Relaxed structures from a DFT study of the aqueous equilibrium [Zn(C3H2O4)(H2O)4] + C3H2O4²⁻ ⇌ [Zn(C3H2O4)2(H2O)]²⁻ + 3 H2O; ligand, in any protonation state: malonate

They can include metastable forms and fragments. Learned potentials proposed many of the starting structures.

A dissolved species (6 C, 6 H, 9 O and 1 Zn atoms, charge -2, singlet), relaxed in B3LYP-D4 in a continuum of water:
22
pbc="F F F"
Zn 0.784 0.141 -0.365
O 1.823 -0.037 1.405
C 1.432 -0.79 2.364
O 2.063 -0.927 3.43
C 0.104 -1.538 2.192
C -0.003 -2.373 0.914
O 0.166 -1.775 -0.21
O -0.269 -3.586 1.004
H -0.077 -2.173 3.065
H -0.69 -0.773 2.146
O -0.374 1.66 0.293
C -1.504 1.968 -0.235
O -2.164 2.966 0.109
C -2.065 1.039 -1.315
C -1.134 0.808 -2.511
O 0.053 0.393 -2.274
O -1.573 1.012 -3.66
H -3.03 1.421 -1.665
H -2.229 0.055 -0.841
O 2.677 0.517 -1.233
H 3.341 0.87 -0.619
H 2.668 1.12 -1.994

A dissolved species (6 C, 4 H, 8 O and 1 Zn atoms, charge -2, singlet), relaxed in B3LYP-D4 in a continuum of water:
19
pbc="F F F"
Zn 0.184 -0.092 0.312
O 1.905 0.73 0.808
C 2.16 1.974 0.583
O 3.16 2.547 1.043
C 1.208 2.756 -0.329
C -0.277 2.733 0.049
O -0.85 1.587 0.198
O -0.887 3.807 0.161
H 1.547 3.794 -0.4
H 1.285 2.297 -1.331
O -1.36 -3.436 1.977
C -1.096 -2.5 1.208
O -0.481 -1.434 1.592
C -1.555 -2.584 -0.252
C -0.479 -2.361 -1.32
O 0.213 -1.274 -1.27
O -0.331 -3.208 -2.214
H -2.04 -3.55 -0.424
H -2.309 -1.788 -0.392

A dissolved species (6 C, 8 H, 10 O and 1 Zn atoms, charge -2, singlet), relaxed in B3LYP-D4 in a continuum of water:
25
pbc="F F F"
Zn 0.495 -0.479 0.504
O 1.108 -2.434 0.387
C 0.425 -3.419 0.837
O 0.829 -4.597 0.82
C -0.973 -3.127 1.395
C -1.035 -2.027 2.458
O -0.579 -0.865 2.15
O -1.545 -2.282 3.563
H -1.59 -2.788 0.544
H -1.41 -4.049 1.793
O -0.896 1.753 -2.527
C -0.961 2.983 -2.223
O -1.467 3.868 -2.954
C -0.406 3.449 -0.859
C 0.486 2.413 -0.21
O 1.723 2.442 -0.448
O -0.078 1.527 0.513
H -1.275 3.654 -0.215
H 0.139 4.39 -1.013
O 2.479 0.159 0.543
O -0.409 -0.55 -1.364
H 2.387 1.078 0.138
H 3.077 -0.349 -0.028
H 0.031 -1.104 -2.026
H -0.556 0.353 -1.782

A dissolved species (6 C, 12 H, 12 O and 1 Zn atoms, charge -2, singlet), relaxed in B3LYP-D4 in a continuum of water:
31
pbc="F F F"
Zn -0.009 -1.045 -0.036
O -1.396 -0.407 -1.435
C -1.132 -0.295 -2.679
O -0.394 -1.092 -3.316
C -1.711 0.907 -3.393
C -0.881 2.193 -3.178
O -1.284 3.22 -3.778
O 0.142 2.152 -2.432
H -2.728 1.111 -3.024
H -1.771 0.724 -4.476
O -0.746 0.351 1.368
C -0.568 0.123 2.609
O -0.964 -0.921 3.188
C 0.175 1.189 3.4
C 1.375 1.784 2.647
O 1.561 3.021 2.707
O 2.142 0.979 2.022
H 0.537 0.763 4.349
H -0.535 1.993 3.647
O 1.658 -1.498 1.285
O -1.243 -2.467 1.014
O 0.672 -2.537 -1.406
O 1.354 0.451 -0.766
H 1.887 -0.61 1.694
H 1.413 -2.078 2.022
H -1.26 -2.044 1.918
H -0.828 -3.336 1.129
H 0.342 -2.113 -2.256
H 1.639 -2.561 -1.473
H 1.671 0.948 0.013
H 0.882 1.096 -1.363

A dissolved species with 12 outer waters (6 C, 30 H, 21 O and 1 Zn atoms, charge -2, singlet), relaxed in B3LYP-D4 in a continuum of water:
58
pbc="F F F"
Zn 0.43 -0.662 -1.075
O 1.711 -0.795 0.543
C 1.352 -1.25 1.664
O 2.067 -1.117 2.7
C 0.007 -1.951 1.796
C -0.349 -2.911 0.66
O -0.248 -2.506 -0.547
O -0.758 -4.053 0.962
H -0.053 -2.471 2.757
H -0.758 -1.153 1.796
O -0.771 0.765 -0.25
C -2.024 0.865 -0.486
O -2.775 1.654 0.127
C -2.648 -0.057 -1.533
C -1.871 -0.174 -2.84
O -0.681 -0.612 -2.807
O -2.442 0.156 -3.912
H -3.677 0.261 -1.726
H -2.674 -1.063 -1.078
O 2.037 0.046 -2.122
H 2.673 0.566 -1.564
H 1.811 0.614 -2.907
O 3.142 1.388 2.083
H 3.684 1.785 2.781
H 2.908 0.483 2.396
O 0.736 -0.814 5.057
H 1.266 -0.995 4.241
H 1.38 -0.5 5.71
O -0.777 1.316 4.044
H -0.25 0.573 4.415
H -0.277 1.621 3.25
O -0.617 0.764 -5.835
H -0.37 -0.047 -6.303
H -1.302 0.479 -5.175
O -1.537 -5.634 -1.136
H -1.255 -5.063 -0.377
H -1.869 -6.445 -0.724
O 3.755 1.515 -0.614
H 4.677 1.247 -0.739
H 3.595 1.447 0.357
O 1.416 1.639 -4.21
H 2.171 1.847 -4.78
H 0.711 1.306 -4.822
O -3.142 0.582 2.801
H -3.042 0.98 1.916
H -2.304 0.814 3.268
O 0.488 2.209 1.759
H 1.439 1.974 1.823
H 0.103 1.664 1.035
O -4.908 1.346 -4.025
H -4.023 0.908 -3.974
H -5.073 1.456 -4.972
O 4.769 -1.817 2.342
H 5.1 -1.201 1.671
H 3.829 -1.561 2.459
O -1.761 3.894 1.452
H -0.87 3.568 1.681
H -2.151 3.121 0.986

A dissolved species with 12 outer waters (6 C, 32 H, 22 O and 1 Zn atoms, charge -2, singlet), relaxed in B3LYP-D4 in a continuum of water:
61
pbc="F F F"
Zn 0.709 -0.316 0.967
O 1.422 -2.217 0.555
C 0.709 -3.273 0.56
O 1.143 -4.391 0.198
C -0.752 -3.162 0.984
C -1.021 -2.317 2.224
O -0.588 -1.118 2.266
O -1.693 -2.819 3.155
H -1.277 -2.671 0.144
H -1.179 -4.161 1.109
O -0.754 2.508 -1.422
C -1.104 3.494 -0.714
O -2.032 4.292 -1.019
C -0.352 3.782 0.593
C 0.583 2.654 0.972
O 1.825 2.773 0.752
O 0.058 1.609 1.46
H -1.098 3.931 1.387
H 0.199 4.724 0.46
O 2.662 0.326 1.291
O 0.14 0.016 -0.968
H 2.574 1.302 1.098
H 3.307 -0.03 0.659
H 0.901 -0.132 -1.608
H -0.149 0.958 -1.099
O -0.183 -6.767 0.601
H 0.327 -7.407 0.084
H 0.272 -5.905 0.449
O -2.293 -1.215 5.307
H -2.073 -1.789 4.533
H -2.819 -1.78 5.89
O 3.662 -2.019 -0.998
H 3.719 -2.929 -1.36
H 2.906 -2.099 -0.368
O 2.931 2.346 -1.841
H 2.51 2.496 -0.97
H 3.872 2.522 -1.69
O -4.172 3.639 -2.59
H -3.379 3.909 -2.06
H -4.245 4.307 -3.289
O -2.513 -5.441 3.243
H -3.119 -5.47 3.997
H -2.221 -4.499 3.194
O -2.512 1.456 -3.259
H -1.832 1.853 -2.661
H -3.252 2.094 -3.174
O 2.248 -0.236 -2.55
H 2.825 -0.874 -2.063
H 2.601 0.659 -2.333
O 3.275 -4.755 -1.512
H 2.51 -4.635 -0.895
H 2.872 -4.976 -2.365
O -2.358 -0.988 -1.871
H -1.473 -0.794 -1.501
H -2.557 -0.175 -2.386
O 3.045 5.196 0.204
H 2.574 4.352 0.397
H 3.133 5.204 -0.761
O -2.673 6.437 0.541
H -3.405 6.864 0.073
H -2.436 5.657 -0.021
